Relaxed structures from a DFT study of one Fe atom on free-standing monolayer 1T-SnS2 with two S vacancies, one in each face and as close as they can be

They can include metastable forms and reference structures, such as a clean host or a free molecule. Learned potentials proposed many of the starting structures, and made any amorphous part.

A slab (FeS30Sn16), relaxed in r2SCAN+rVV10:
47
Lattice="14.6204 0 0 -7.3102 12.6617 0 0 0 17" pbc="T T F"
S 0.93 2.764 6.844
S -4.453 12.086 6.846
S 11.846 2.612 6.997
S -0.931 5.791 7.005
S 2.777 5.801 6.997
S 10.042 5.798 7.049
S 4.569 8.916 6.956
S -2.761 8.962 7.006
S 0.912 8.968 6.969
S 8.184 8.956 6.999
S -0.899 12.167 6.997
S 2.695 12.161 6.956
S 8.227 2.642 7.098
S 6.401 5.806 7.098
S 4.494 2.596 7.203
Sn -0.794 1.687 8.219
Sn -6.246 11.131 8.223
Sn 4.321 10.936 8.35
Sn 0.946 4.742 8.439
Sn -0.927 7.906 8.445
Sn 2.694 7.857 8.447
Sn -2.731 11.111 8.439
Sn 0.841 11.067 8.447
Sn 10.083 1.574 8.548
Sn -2.731 4.756 8.491
Sn -4.557 7.92 8.492
Sn 6.404 7.947 8.55
Sn 6.398 1.59 8.566
Sn 4.575 4.747 8.566
Sn 8.227 4.751 8.551
Sn 2.673 1.545 8.748
Fe 6.266 12.06 9.349
S -0.868 3.596 9.871
S 0.879 6.844 9.914
S -0.944 10.002 9.914
S 2.67 9.983 9.902
S -4.628 10.112 9.874
S 8.268 0.493 9.96
S 6.426 3.711 10.035
S 10.103 3.705 9.985
S -2.744 6.857 9.956
S 4.56 6.915 9.961
S 8.26 6.898 9.985
S 4.739 0.419 10.051
S 2.731 3.895 10.051
S 11.832 0.446 10.155
S 6.3 10.024 10.156

A slab (FeS30Sn16), relaxed in r2SCAN+rVV10:
47
Lattice="14.6204 0 0 -7.3102 12.6617 0 0 0 17" pbc="T T F"
S 4.753 2.746 6.78
S 4.576 8.745 6.783
S 2.549 12.256 6.783
S 0.915 2.594 6.89
S 2.723 5.762 6.906
S 0.845 8.931 6.857
S -0.961 12.143 6.906
S -4.608 12.16 6.89
S 8.323 2.652 7.043
S -0.96 5.76 6.956
S 10.054 5.807 7.025
S 6.456 5.885 7.042
S -2.804 8.953 6.956
S 11.937 2.575 7.066
S 8.196 9.054 7.066
Sn 4.481 11.03 7.813
Sn 2.948 1.704 8.04
Sn 2.707 7.903 8.323
Sn 0.885 11.058 8.322
Sn 6.462 1.591 8.398
Sn 0.913 4.751 8.383
Sn 4.606 4.804 8.398
Sn -0.934 7.904 8.381
Sn -2.742 11.08 8.383
Sn -0.874 1.614 8.509
Sn 11.868 4.736 8.488
Sn 8.239 4.759 8.513
Sn 10.033 7.914 8.488
Sn -6.351 11.101 8.51
Sn 10.101 1.516 8.577
Sn 6.362 7.993 8.577
Fe 6.118 11.976 9.393
S 2.826 10.076 9.606
S 4.47 0.591 9.756
S 2.745 3.579 9.756
S 0.915 6.869 9.833
S -0.907 10.023 9.832
S 8.149 0.465 9.891
S -0.844 3.707 9.921
S 6.356 3.672 9.893
S 4.476 6.829 9.891
S -2.723 6.871 9.913
S -4.524 10.08 9.922
S 10.069 3.7 9.975
S 8.236 6.874 9.975
S 11.751 0.539 10.22
S 6.338 9.911 10.22

A slab (FeS30Sn16), relaxed in r2SCAN+rVV10:
47
Lattice="14.6204 0 0 -7.3102 12.6617 0 0 0 17" pbc="T T F"
S -4.084 12.06 6.091
S 8.339 8.458 6.463
S 4.649 2.797 6.699
S -2.509 8.699 6.717
S -0.734 12.153 6.82
S 6.351 5.844 6.983
S 0.989 8.978 7.04
S 4.613 9.13 6.985
Sn -6.156 10.887 7.05
S 10.226 5.563 7.077
S 8.319 2.678 7.158
S 2.631 5.867 7.153
S 2.631 12.407 7.199
S -0.818 5.517 7.337
Sn 2.918 1.387 7.685
S 0.562 1.467 7.673
S 12.054 2.419 7.9
Sn -2.617 10.966 7.943
Sn -4.482 7.837 8.171
Sn 6.338 1.62 8.334
Sn 6.468 8.064 8.338
Sn 4.517 4.845 8.448
Sn 8.162 4.82 8.506
Sn -0.844 7.89 8.471
Sn 2.835 8.027 8.502
Sn 0.92 11.132 8.506
Sn 4.568 11.297 8.469
Fe 7.068 12.181 8.808
Sn 11.834 4.722 8.892
Sn 9.882 1.656 8.991
Sn 0.905 4.885 8.995
S -4.649 10.185 9.137
S 4.32 0.466 9.46
S 2.729 3.491 9.731
S 8.267 7.021 9.775
S -1.011 10.067 9.775
S 6.834 10.14 9.804
S 6.241 3.688 9.877
S 4.665 6.986 9.903
S -2.788 7.052 9.935
S 2.817 10.14 9.944
S 7.83 0.531 10.036
Sn 13.256 1.549 10.083
S 0.972 7.074 10.129
S 9.797 3.91 10.237
S -0.971 4.047 10.61
S 11.084 0.702 10.909

A slab (FeS30Sn16), relaxed in r2SCAN+rVV10:
47
Lattice="14.6204 0 0 -7.3102 12.6617 0 0 0 17" pbc="T T F"
S -4.403 12.261 6.606
S 4.824 2.811 6.803
S 8.179 8.932 6.825
S 4.438 8.865 6.881
S -2.772 8.955 6.874
S -0.832 12.171 6.927
S 0.904 2.639 6.951
S -0.963 5.747 7.012
S 2.76 5.78 7.008
S 0.865 8.999 6.973
S 8.355 2.639 7.122
S 10.059 5.72 7.089
S 2.814 12.149 7.239
S 6.454 5.918 7.269
S 12.073 2.447 7.4
Fe 6.207 9.737 7.754
Sn 2.944 1.764 7.943
Sn -6.325 11.261 7.91
Sn -2.729 11.099 8.254
Sn 6.452 1.593 8.445
Sn 0.91 4.731 8.433
Sn -0.951 7.917 8.394
Sn 2.709 7.922 8.416
Sn 9.983 7.963 8.364
Sn 4.586 4.767 8.508
Sn 0.892 11.081 8.491
Sn -2.725 4.736 8.594
Sn 8.253 4.719 8.608
Sn 10.075 1.553 8.715
Sn 4.482 11.104 9.014
Sn -0.782 1.555 9.122
Sn 6.35 7.726 9.165
S -4.713 10.271 9.619
S 4.393 0.583 9.667
S 2.741 3.549 9.805
S -1.019 10.057 9.848
S 0.89 6.875 9.865
S -2.799 6.982 9.889
S 8.093 0.502 10.026
S 6.362 3.638 9.99
S 10.062 3.709 10.105
S -0.86 3.922 10.14
S 8.392 6.827 10.146
S 2.595 9.92 10.062
S 4.366 6.718 10.15
S 6.412 9.957 10.326
S 11.67 0.493 10.394

A slab (FeS30Sn16, net moment 2 μB), relaxed in r2SCAN+rVV10:
47
Lattice="14.6204 0 0 -7.3102 12.6617 0 0 0 17" pbc="T T F"
S 1 2.609 6.532
S 4.807 2.763 6.52
S 8.344 2.616 6.744
S 11.798 2.648 6.686
S -0.83 12.089 6.701
S -0.927 5.795 6.751
S 2.746 5.794 6.755
S 6.484 5.949 6.791
S 10.107 5.897 6.82
S -2.827 8.902 6.817
S 0.92 8.916 6.814
S -4.582 12.127 6.759
S 2.94 12.08 6.849
S 4.406 8.794 6.88
Fe 5.011 10.969 6.858
S 7.242 10.161 7.084
Sn 2.985 1.665 7.743
Sn 13.669 1.362 7.899
Sn 6.486 1.575 8.118
Sn 0.936 4.627 8.106
Sn 4.643 4.791 8.144
Sn -2.686 4.652 8.213
Sn 8.248 4.759 8.171
Sn 0.953 11.046 8.222
Sn -2.755 11.107 8.156
Sn 10.119 1.54 8.31
Sn -0.882 7.881 8.254
Sn 2.682 7.823 8.377
Sn 6.322 8.091 8.402
Sn -4.365 7.807 8.495
Sn -6.526 11.407 9.147
Sn 4.549 11.082 9.431
S 4.561 0.6 9.525
S -0.823 3.429 9.508
S 2.782 3.504 9.486
S 6.419 3.678 9.612
S -0.944 10.019 9.649
S 8.197 0.505 9.655
S 10.066 3.726 9.684
S 0.876 6.701 9.714
S 8.246 6.944 9.673
S -2.598 6.717 9.811
S 4.557 6.742 9.769
S -4.479 9.955 9.757
S 2.448 9.866 9.994
S 11.708 0.752 10.157
S 6.377 9.756 10.48

A slab (FeS30Sn16, net moment 2 μB), relaxed in r2SCAN+rVV10:
47
Lattice="14.6204 0 0 -7.3102 12.6617 0 0 0 17" pbc="T T F"
S 8.332 8.81 6.646
S -4.473 12.108 6.742
S 4.657 2.646 6.825
S 6.322 5.62 6.869
Fe 8.191 11.002 6.931
S 8.279 2.507 7.018
S 0.852 2.58 6.979
S 10.051 5.673 6.961
S -2.704 8.881 6.965
S -0.881 12.011 6.997
S -0.956 5.715 7.073
S 2.655 5.806 7.105
S 6.174 11.844 7.112
S 1 8.835 7.175
S 11.883 2.496 7.253
S 2.828 11.972 7.267
Sn 2.831 1.611 8.07
Sn 6.205 7.988 8.107
Sn 9.956 7.862 8.333
Sn 6.383 1.51 8.395
Sn 4.55 4.717 8.446
Sn 8.145 4.72 8.38
Sn -2.762 10.978 8.405
Sn 0.827 4.618 8.529
Sn -0.988 7.818 8.529
Sn 11.8 4.679 8.555
Sn 0.9 10.987 8.569
Sn 9.982 1.538 8.651
Sn 13.683 1.54 8.871
Sn 2.562 7.676 8.853
Sn 4.591 11.171 8.989
Sn -6.427 11.529 9.629
S 8.006 6.934 9.675
S 4.387 0.473 9.75
S 2.699 3.467 9.833
S 6.338 3.609 9.869
S -2.911 6.837 9.91
S -4.457 9.874 9.941
S 8.057 0.467 9.999
S 9.894 3.727 9.992
S 4.481 6.676 10.03
S -0.961 9.958 9.961
S -0.979 3.842 10.131
S 0.726 6.706 10.127
S 2.755 9.863 10.102
S 6.332 10.03 10.334
S 11.548 0.505 10.354

A slab (FeS30Sn16), relaxed in r2SCAN+rVV10:
47
Lattice="14.6204 0 0 -7.3102 12.6617 0 0 0 17" pbc="T T F"
S 4.685 2.666 6.524
S 0.967 2.692 6.557
S 2.743 5.795 6.641
S 6.428 5.782 6.639
S 4.602 8.83 6.573
S 0.858 8.953 6.623
S 2.608 12.2 6.551
S 11.953 2.538 6.727
S 8.263 2.63 6.667
S -0.95 5.811 6.661
S 10.061 5.83 6.709
S -1.063 12.108 6.693
S -2.833 9.019 6.775
S 8.184 9.096 6.792
S -5.014 12.063 7.091
Sn 2.841 1.71 7.825
Sn 4.613 11.209 7.859
Fe 7.571 11.178 7.878
Sn 6.418 1.571 8.101
Sn 0.897 4.725 8.073
Sn 8.238 4.736 8.127
Sn 11.896 4.701 8.148
Sn 4.586 4.78 8.095
Sn 2.751 7.93 8.058
Sn 6.399 7.888 8.076
Sn 0.911 11.07 8.067
Sn 13.705 1.401 8.244
Sn 10.048 1.565 8.169
Sn -0.923 7.905 8.155
Sn 10.006 7.932 8.226
Sn -2.798 11.075 8.291
S 2.874 10.074 9.414
S 2.743 3.607 9.508
S 8.158 0.505 9.575
S 4.449 0.616 9.556
S -0.859 3.627 9.586
S 6.363 3.681 9.561
S 10.034 3.7 9.606
S -2.722 6.801 9.615
S 0.943 6.844 9.553
S 4.581 6.868 9.571
S 8.173 6.86 9.618
S -0.825 10.025 9.607
S 11.689 0.519 9.695
S 6.576 10.118 9.7
S -4.263 9.834 9.973
Sn -6.117 11.518 10.476

A slab (FeS30Sn16), relaxed in r2SCAN+rVV10:
47
Lattice="14.6204 0 0 -7.3102 12.6617 0 0 0 17" pbc="T T F"
S -4.363 12.176 6.606
S 0.894 2.712 6.675
S 4.712 2.749 6.938
S -1.086 5.842 6.854
S 2.94 5.951 6.85
S 8.166 8.748 6.86
S -2.756 8.96 6.895
S 0.944 9.031 7.01
S -0.787 12.167 6.974
S 10.105 5.687 7.111
S 6.416 5.794 7.135
S 8.326 2.612 7.152
S 4.565 9.119 7.195
S 2.913 12.086 7.333
S 12.02 2.398 7.382
Sn 0.956 4.943 7.836
Sn 8.088 11.114 7.877
Sn 2.824 1.565 7.986
Sn -2.769 11.116 8.285
Sn -0.947 7.95 8.391
Sn 10.031 7.934 8.405
Sn 6.414 1.589 8.509
Sn 2.72 7.902 8.492
Sn -2.676 4.706 8.636
Sn 4.598 4.747 8.585
Sn 8.257 4.752 8.606
Sn 6.396 7.938 8.567
Sn 0.854 11.076 8.555
Sn 10.035 1.57 8.746
Sn 13.631 1.408 9.09
Sn 4.362 10.905 9.057
Fe 1.099 2.932 9.247
S -4.767 10.222 9.599
S 0.852 6.751 9.731
S 4.492 0.52 9.761
S -2.753 6.949 9.911
S -1.049 10.03 9.878
S 6.441 3.67 10.027
S 4.546 6.889 9.992
S 8.269 6.922 9.988
S 6.402 10.03 10.049
S 8.138 0.498 10.073
S 10.078 3.714 10.126
S 2.868 3.804 10.119
S -0.873 3.737 10.175
S 2.482 9.858 10.197
S 11.709 0.408 10.394

A slab (FeS30Sn16, net moment 2 μB), relaxed in r2SCAN+rVV10:
47
Lattice="14.6204 0 0 -7.3102 12.6617 0 0 0 17" pbc="T T F"
S -4.163 11.837 6.283
S 0.911 2.239 6.741
S 4.921 2.816 6.761
S -2.672 8.776 7.015
S 8.137 8.751 6.974
S -0.627 12.091 6.991
S 6.321 5.799 7.245
S 8.429 2.61 7.255
S 10.078 5.696 7.303
S 2.674 5.809 7.282
S 0.95 8.929 7.281
Sn 3.136 1.311 7.351
S -1.056 5.75 7.361
S 4.495 9.072 7.387
S 2.975 12.136 7.515
S 12.077 2.513 7.763
Sn 8.15 11.136 7.945
Sn -2.68 11.001 8.201
Sn 6.474 1.556 8.449
Sn 9.989 7.944 8.536
Sn 4.49 4.703 8.675
Sn 8.166 4.763 8.719
Sn -0.972 7.917 8.7
Sn 6.355 7.932 8.682
Sn 0.906 11.054 8.707
Fe 1.402 2.447 8.825
Sn 2.724 7.862 8.768
Sn 0.787 4.892 8.85
Sn 10.046 1.605 8.977
Sn 11.793 4.788 8.992
Sn 4.398 10.964 9.217
S 4.406 0.506 9.494
S -4.694 10.246 9.622
Sn 13.612 1.714 9.663
S 6.322 3.583 10.04
S -1.059 10.093 10.008
S 8.196 6.948 10.116
S 6.49 10.106 10.091
S 8.073 0.503 10.167
S 2.871 3.45 10.165
S 4.554 6.815 10.184
S -2.887 7.056 10.185
S 0.851 6.93 10.27
S 9.887 3.758 10.358
S 2.537 9.912 10.394
S 11.669 0.449 10.674
S -1.189 3.994 10.717

A slab (FeS30Sn16, net moment 2 μB), relaxed in r2SCAN+rVV10:
47
Lattice="14.6204 0 0 -7.3102 12.6617 0 0 0 17" pbc="T T F"
Sn 8.093 11.303 6.244
S -4.085 12.157 6.307
S 8.269 8.681 6.646
S 4.726 2.76 6.758
S -2.664 8.864 6.895
S -0.713 12.179 6.941
S 2.687 5.835 7.02
S 6.391 5.823 6.973
S 0.904 9.01 7.084
S 4.491 9.176 7.147
S 8.43 2.65 7.204
S 10.134 5.687 7.211
S -1.098 5.75 7.227
S 2.892 12.25 7.41
S 0.647 1.093 7.903
Sn 3.019 1.53 8.003
S 12.192 2.438 8.028
Sn -2.713 11.052 8.167
Sn 6.392 8.027 8.284
Sn 6.461 1.629 8.405
Sn 4.536 4.832 8.396
Sn -4.609 8.006 8.361
Sn -0.946 7.914 8.543
Sn 2.715 7.897 8.483
Sn 8.187 4.842 8.58
Sn 0.872 11.097 8.596
Sn 0.799 4.761 8.729
Sn 10.013 1.664 9.015
Sn 11.83 4.809 8.954
Fe -6.394 11.731 8.977
Sn 4.31 11.11 9.092
S -4.706 10.301 9.532
S 4.485 0.511 9.673
S 2.829 3.442 9.741
S 6.566 10.391 9.674
S 6.29 3.731 9.892
S 4.599 6.931 9.886
S 8.129 7.117 9.875
S -1.028 10.072 9.9
S 0.924 6.911 10.025
S 7.986 0.549 10.103
S -2.885 7.126 10.05
Sn 13.598 1.681 10.245
S 2.519 9.875 10.193
S 9.848 3.87 10.316
S -1.033 4.226 10.671
S 11.318 0.37 10.756

A slab (FeS30Sn16), relaxed in r2SCAN+rVV10:
47
Lattice="14.6204 0 0 -7.3102 12.6617 0 0 0 17" pbc="T T F"
S 8.221 8.659 5.958
S 6.359 5.406 6.131
S -4.464 12.165 6.203
S 10.072 5.596 6.314
S 4.525 8.846 6.275
S -2.716 8.879 6.256
S 8.284 2.436 6.444
S 4.518 2.489 6.413
S 2.677 5.641 6.376
S 0.917 8.91 6.393
S -0.832 12.034 6.417
S -0.944 5.679 6.46
S 0.635 2.446 6.722
S 2.993 11.975 6.727
S 12.071 2.43 6.768
Sn 8.083 11.03 7.22
Sn 6.363 7.562 7.256
Sn 9.999 7.833 7.604
Sn -2.801 10.988 7.73
Sn 4.521 4.597 7.82
Sn 8.213 4.604 7.782
Sn -0.941 7.834 7.822
Sn 2.737 7.803 7.8
Sn 2.683 1.497 7.907
Sn 6.381 1.452 7.888
Sn 0.908 4.663 7.938
Sn 11.82 4.677 7.931
Sn 0.95 10.969 7.948
Sn 10.071 1.513 8.042
Fe -0.931 1.679 8.218
Sn 4.706 10.828 8.32
S -4.857 9.987 8.948
S 8.062 6.887 9.018
S 4.676 6.797 9.119
S -2.881 6.878 9.238
S 4.516 0.378 9.303
S 0.724 0.523 9.313
S 6.382 3.606 9.281
S 0.921 6.809 9.304
S -1.025 9.937 9.276
S 8.193 0.427 9.423
S 2.773 3.642 9.39
S 9.942 3.732 9.416
S 12.037 0.691 9.532
S 2.62 9.774 9.465
S -0.937 3.914 9.587
Sn -0.748 1.774 11.042

A slab (FeS30Sn16, net moment 2 μB), relaxed in r2SCAN+rVV10:
47
Lattice="14.6204 0 0 -7.3102 12.6617 0 0 0 17" pbc="T T F"
S 1.034 2.758 6.646
S 4.794 2.798 6.812
S 4.544 8.69 6.839
S 11.711 2.731 6.877
S -0.981 5.849 6.885
S 0.874 8.987 6.913
S -0.946 12.159 6.94
S 2.643 12.236 6.947
S 8.222 2.705 7.04
S 2.787 5.809 6.973
S -2.842 8.986 7.029
S -4.627 12.161 6.987
S 9.95 5.931 7.114
S 6.443 5.956 7.335
S 8.304 9.42 7.31
Sn 2.908 1.718 7.929
Fe 6.184 9.63 7.904
Sn 13.653 1.502 8.075
Sn 0.879 4.725 8.259
Sn -2.749 4.761 8.399
Sn -0.932 7.932 8.392
Sn 2.71 7.938 8.381
Sn -2.762 11.126 8.429
Sn 0.867 11.098 8.39
Sn 6.412 1.581 8.456
Sn 10.017 1.63 8.492
Sn 4.548 4.721 8.511
Sn 4.409 11.345 8.548
Sn 8.237 4.712 8.608
Sn -4.569 7.971 8.638
Sn -6.288 11.331 9.207
Sn 6.36 7.574 9.345
S 2.643 3.481 9.725
S -0.868 3.567 9.684
S 4.462 0.611 9.785
S 0.894 6.822 9.805
S 8.167 0.525 9.916
S -2.675 6.816 9.928
S -0.902 10.043 9.863
S 2.697 10.028 9.855
S 11.721 0.647 10.036
S 6.334 3.638 10
S 10.094 3.697 9.972
S 4.29 6.647 10.191
S -4.324 9.983 10.163
S 8.412 6.734 10.297
S 6.365 9.822 10.354

A slab (FeS30Sn16, net moment 2 μB), relaxed in r2SCAN+rVV10:
47
Lattice="14.6204 0 0 -7.3102 12.6617 0 0 0 17" pbc="T T F"
S 4.663 2.657 6.525
S 0.948 2.685 6.554
S 2.723 5.789 6.641
S 6.406 5.775 6.64
S 4.583 8.824 6.576
S 0.838 8.947 6.623
S 2.589 12.193 6.552
S 11.93 2.531 6.723
S 8.241 2.622 6.666
S -0.97 5.805 6.658
S 10.04 5.823 6.706
S -1.083 12.101 6.694
S -2.853 9.012 6.773
S 8.163 9.089 6.792
S -5.036 12.056 7.093
Sn 2.819 1.703 7.828
Sn 4.594 11.202 7.862
Fe 7.55 11.17 7.879
Sn 6.397 1.564 8.102
Sn 0.876 4.719 8.07
Sn 8.218 4.729 8.126
Sn 11.875 4.694 8.144
Sn 4.565 4.772 8.095
Sn 2.731 7.923 8.058
Sn 6.379 7.88 8.077
Sn 0.891 11.063 8.068
Sn 13.684 1.395 8.238
Sn 10.027 1.558 8.167
Sn -0.943 7.899 8.154
Sn 9.985 7.925 8.224
Sn -2.818 11.067 8.292
S 2.855 10.068 9.415
S 2.722 3.601 9.508
S 8.138 0.498 9.575
S 4.429 0.608 9.556
S -0.879 3.62 9.582
S 6.343 3.674 9.561
S 10.014 3.693 9.604
S -2.743 6.794 9.612
S 0.923 6.836 9.551
S 4.56 6.861 9.572
S 8.154 6.852 9.617
S -0.845 10.018 9.607
S 11.669 0.514 9.693
S 6.555 10.11 9.7
S -4.283 9.826 9.971
Sn -6.136 11.511 10.475

A slab (FeS30Sn16, net moment 2 μB), relaxed in r2SCAN+rVV10:
47
Lattice="14.6204 0 0 -7.3102 12.6617 0 0 0 17" pbc="T T F"
S 0.997 2.803 6.58
S 11.743 2.621 6.733
S 8.225 8.857 6.708
S -4.629 12.046 6.667
S 6.347 5.708 6.783
S 10.032 5.709 6.772
S -0.936 5.807 6.78
S 2.78 5.869 6.825
S -2.766 8.959 6.784
S -0.906 12.116 6.798
S 4.491 2.574 6.877
S 8.184 2.579 6.853
S 0.944 8.982 6.865
S 2.794 12.07 6.94
S 4.598 9.149 6.995
Fe -6.195 10.886 7.836
Sn 13.749 1.476 7.881
Sn 6.421 7.825 8.143
Sn 2.57 1.508 8.24
Sn 0.911 4.713 8.203
Sn 11.885 4.678 8.23
Sn 10.03 7.816 8.166
Sn -2.788 11.091 8.192
Sn 6.328 1.554 8.311
Sn 4.524 4.704 8.315
Sn 8.199 4.691 8.275
Sn -0.938 7.885 8.271
Sn 0.837 11.063 8.334
Sn 10.027 1.574 8.354
Sn 2.723 7.882 8.352
Sn 4.369 11.108 8.665
S 6.7 10.516 9.405
S -0.889 3.487 9.56
S -2.792 6.802 9.699
S 0.863 6.786 9.736
S 4.642 6.902 9.744
S 8.197 6.865 9.695
S -0.994 9.992 9.725
S -4.635 10.054 9.661
S 4.572 0.405 9.771
S 8.152 0.512 9.774
S 6.372 3.685 9.767
S 10.032 3.711 9.756
S 2.701 3.751 9.758
S 11.732 0.548 9.912
S 2.626 9.925 9.934
Sn -6.056 12.148 10.42

A slab (FeS30Sn16, net moment 2 μB), relaxed in r2SCAN+rVV10:
47
Lattice="14.6204 0 0 -7.3102 12.6617 0 0 0 17" pbc="T T F"
Sn 13.434 1.167 6.524
S 11.58 2.852 7.029
S 0.742 2.568 7.299
S -4.371 12.163 7.307
S 8.143 2.659 7.394
S -0.856 5.825 7.384
S 2.738 5.817 7.429
S 6.375 5.841 7.449
S 10.041 5.883 7.389
S -2.716 8.984 7.398
S 0.955 9.003 7.44
S 8.177 9.057 7.419
S 2.868 12.069 7.445
S -0.84 12.179 7.426
S 4.576 9.076 7.493
S 4.444 2.609 7.585
Sn 10.116 1.61 8.709
Sn -2.687 4.753 8.777
Sn 8.241 4.778 8.848
Sn -2.729 11.119 8.834
Sn -6.385 11.282 8.763
Sn 6.407 1.614 8.933
Sn 0.919 4.797 8.923
Sn 4.567 4.754 8.942
Sn -0.92 7.948 8.875
Sn 2.733 7.905 8.906
Sn -4.578 7.983 8.858
Sn 6.422 7.958 8.931
Sn 0.901 11.113 8.899
Fe -0.252 1.507 9.12
Sn 2.703 1.475 9.138
Sn 4.479 10.974 9.173
S 12.334 0.621 9.907
S -0.865 3.588 10.208
S 10.151 3.664 10.228
S 8.381 0.577 10.307
S -2.742 6.854 10.295
S 8.268 6.872 10.344
S -4.632 10.146 10.278
S -0.943 10.055 10.335
S 4.708 0.485 10.449
S 6.46 3.731 10.378
S 2.715 3.853 10.425
S 0.891 6.902 10.361
S 4.574 6.888 10.36
S 6.349 9.991 10.447
S 2.635 10.02 10.476
